Relaxed structures: I41/amd ScVO4(101) on F-43m AlP(110)

2 cells of ScVO4(101) on 3 of AlP(110), with [010] along [1-1-2]; the film is strained by +3.7% and −1.2% in the plane and −1.7% along its normal. The learned potential PET-MAD placed the film on the substrate, for up to three pairs of terminations. DFT then relaxed up to 6 Å on each side of the interface, with the rest of the substrate held and the rest of the film rigid, and the same atoms of each slab alone.

The interface (30 Al, 64 O, 30 P, 16 Sc and 16 V atoms), relaxed in r2SCAN+rVV10:
156
Lattice="3.8633 5.4636 0 -7.7267 5.4636 0 0 0 50.4" pbc="T T F"
P -0.005 1.223 7.37
P -3.868 6.686 7.37
P -0.005 6.686 7.37
Al -1.936 2.326 7.977
Al -5.799 7.79 7.977
Al -1.936 7.79 7.977
Al -0.001 0.003 9.392
Al -3.864 5.466 9.392
Al -0.001 5.466 9.392
P -5.797 4.099 9.487
P -1.934 4.099 9.487
P 1.93 4.099 9.487
P 0 1.342 11.385
Al -1.93 2.717 11.424
P -3.863 6.806 11.385
P 0 6.806 11.385
Al -5.794 8.181 11.424
Al -1.93 8.181 11.424
Al 0 0 13.332
P -5.795 4.098 13.332
P -1.932 4.098 13.332
P 1.932 4.098 13.332
Al -3.863 5.464 13.332
Al 0 5.464 13.332
P 0 1.366 15.264
Al -1.932 2.732 15.264
Al 1.932 2.732 15.264
P -3.863 6.83 15.264
P 0 6.83 15.264
Al -1.932 8.195 15.264
Al 0 0 17.195
P -5.795 4.098 17.195
P -1.932 4.098 17.195
P 1.932 4.098 17.195
Al -3.863 5.464 17.195
Al 0 5.464 17.195
P 0 1.366 19.127
Al -1.932 2.732 19.127
Al 1.932 2.732 19.127
P -3.863 6.83 19.127
P 0 6.83 19.127
Al -1.932 8.195 19.127
P -5.778 4.122 21.025
P 1.911 4.09 21.034
Al -3.875 10.899 21.044
P -1.923 4.11 21.055
Al -3.844 5.49 21.086
Al -0.002 5.492 21.108
Al 1.883 2.691 22.929
P -0.034 1.305 23
Al -1.907 2.732 22.973
P -3.839 6.871 23.041
Al -1.92 8.268 22.968
P -0.004 6.885 23.076
P 1.799 3.984 24.841
P -1.793 4.013 24.908
P -5.779 4.187 24.863
Al 3.733 5.317 24.87
Al -3.713 5.404 24.902
Al 0.005 5.525 25.037
O -0.419 0.65 26.521
O -3.071 6.098 26.494
O -0.202 6.367 26.724
Sc 0.326 2.684 26.785
Sc -1.989 7.873 26.775
O -5.61 6.938 27.064
O -4.04 3.558 27.165
V -2.753 4.523 27.494
O 1.517 4.257 27.56
V 3.066 4.788 27.734
O -3.404 9.025 27.713
O -1.264 3.581 27.771
V 0.003 6.625 28.519
V -5.725 6.809 28.716
O -1.442 7.505 28.797
O 0.518 2.189 28.912
O -2.933 5.021 29.107
O -2.549 1.889 29.324
O 3.086 5.208 29.345
O -5.722 5.217 29.392
O -0.062 5.263 29.517
O -4.415 7.462 29.616
Sc -0.995 3.353 29.824
Sc -2.839 8.857 29.854
Sc -4.055 5.605 30.863
Sc 1.68 5.648 30.938
O -4.889 3.673 31.192
O 0.934 3.695 31.247
O -0.722 1.661 31.276
O -2.566 7.043 31.251
O -2.04 4.156 31.462
O -3.872 9.591 31.503
O -5.621 6.642 32.037
O 0.174 6.642 32.037
V 0.719 2.207 32.053
V -1.213 7.67 32.053
V -2.285 4.317 33.123
O -3.668 5.35 33.135
O 2.127 5.35 33.135
V -4.217 9.78 33.123
O 0.431 2.414 33.694
O -1.501 7.878 33.694
O -2.433 2.833 33.967
O -6.765 4.971 33.993
O -0.97 4.971 33.993
O -4.364 8.297 33.967
Sc -5.185 6.372 34.254
Sc 0.61 6.372 34.254
Sc -0.635 3.164 35.387
Sc -2.567 8.627 35.387
O -4.853 4.567 35.642
O 0.943 4.567 35.642
O -1.454 1.238 35.679
O -3.386 6.701 35.679
O -6.249 7.116 35.95
O -0.454 7.116 35.95
O -2.151 4.188 36.503
V -3.537 5.216 36.519
V 2.258 5.216 36.519
O -4.083 9.652 36.503
V 1.185 1.863 37.589
O -0.198 2.896 37.6
V -0.747 7.326 37.589
O -2.129 8.359 37.6
O -3.826 5.424 38.159
O 1.969 5.424 38.159
O -3.254 2.499 38.405
O -6.715 5.843 38.408
O -0.92 5.843 38.408
O -5.186 7.963 38.405
Sc -1.75 3.937 38.74
Sc -3.682 9.4 38.74
Sc -4.838 6.133 39.823
Sc 0.957 6.133 39.823
O -1.45 2.136 40.114
O -5.741 4.277 40.127
O 0.054 4.277 40.127
O -3.381 7.6 40.114
O -2.764 4.655 40.56
O 3.032 4.655 40.56
O -6.36 7.217 40.78
O -0.565 7.217 40.78
V -0.07 2.764 40.9
V -2.002 8.227 40.9
V -3.039 4.857 42.225
V 2.756 4.857 42.225
O -4.479 5.882 42.188
O 1.316 5.882 42.188
O -0.162 2.82 42.535
O -2.094 8.284 42.535
Sc -6.071 7.004 42.752
Sc -0.276 7.004 42.752
O -3.319 3.382 43.022
O -7.532 5.613 43.013
O -1.737 5.613 43.013
O -5.251 8.846 43.022

The strained slab of I41/amd ScVO4(101) alone (64 O, 16 Sc and 16 V atoms), relaxed in r2SCAN+rVV10:
96
Lattice="3.8633 5.4636 0 -7.7267 5.4636 0 0 0 30.24" pbc="T T F"
O -0.569 0.669 6.928
O -4.088 3.898 6.936
O 1.707 3.898 6.936
O -2.501 6.133 6.928
Sc 0.255 2.505 7.192
Sc -1.677 7.968 7.192
O -5.657 6.688 7.417
O 0.138 6.688 7.417
V -2.778 4.652 7.715
V 3.017 4.652 7.715
O -1.338 3.628 7.756
O -3.27 9.092 7.756
V -5.753 6.749 9.052
V 0.042 6.749 9.052
O 0.538 2.298 9.173
O -1.394 7.761 9.173
O -3.053 4.856 9.384
O 2.741 4.857 9.383
O -2.437 1.916 9.826
O -5.868 5.229 9.82
O -0.073 5.229 9.82
O -4.369 7.38 9.826
Sc -0.993 3.387 10.131
Sc -2.925 8.85 10.131
Sc -4.046 5.56 11.192
Sc 1.749 5.56 11.192
O -0.647 1.565 11.546
O -2.579 7.029 11.546
O -4.901 3.672 11.554
O 0.895 3.672 11.554
O -2.029 4.143 11.765
O -3.961 9.606 11.765
O -5.616 6.614 12.342
O 0.179 6.614 12.342
V 0.725 2.179 12.358
V -1.207 7.642 12.358
V -2.28 4.289 13.428
O -3.663 5.322 13.44
O 2.132 5.322 13.44
V -4.212 9.752 13.428
O 0.436 2.386 13.998
O -1.496 7.85 13.998
O -2.427 2.805 14.272
O -6.76 4.943 14.298
O -0.965 4.943 14.298
O -4.359 8.269 14.272
Sc -5.18 6.344 14.558
Sc 0.615 6.344 14.558
Sc -0.63 3.136 15.691
Sc -2.561 8.6 15.691
O -4.847 4.539 15.946
O 0.948 4.539 15.946
O -1.449 1.21 15.984
O -3.381 6.673 15.984
O -6.243 7.088 16.254
O -0.448 7.088 16.254
O -2.145 4.16 16.807
V -3.532 5.188 16.823
V 2.263 5.188 16.823
O -4.077 9.624 16.807
V 1.191 1.835 17.893
O -0.192 2.868 17.905
V -0.741 7.298 17.893
O -2.124 8.332 17.905
O -3.82 5.396 18.463
O 1.975 5.396 18.463
O -3.248 2.471 18.709
O -6.709 5.815 18.712
O -0.914 5.815 18.712
O -5.18 7.935 18.709
Sc -1.744 3.909 19.044
Sc -3.676 9.372 19.044
Sc -4.832 6.106 20.128
Sc 0.963 6.106 20.128
O -1.444 2.108 20.419
O -5.736 4.25 20.431
O 0.059 4.25 20.431
O -3.376 7.572 20.419
O -2.758 4.628 20.864
O 3.037 4.628 20.864
O -6.355 7.189 21.085
O -0.56 7.189 21.085
V -0.065 2.736 21.204
V -1.997 8.199 21.204
V -3.033 4.829 22.53
V 2.762 4.829 22.53
O -4.473 5.854 22.492
O 1.322 5.854 22.492
O -0.156 2.792 22.84
O -2.088 8.256 22.84
Sc -6.066 6.976 23.056
Sc -0.271 6.976 23.056
O -3.314 3.354 23.326
O -7.526 5.585 23.317
O -1.731 5.585 23.317
O -5.246 8.818 23.326
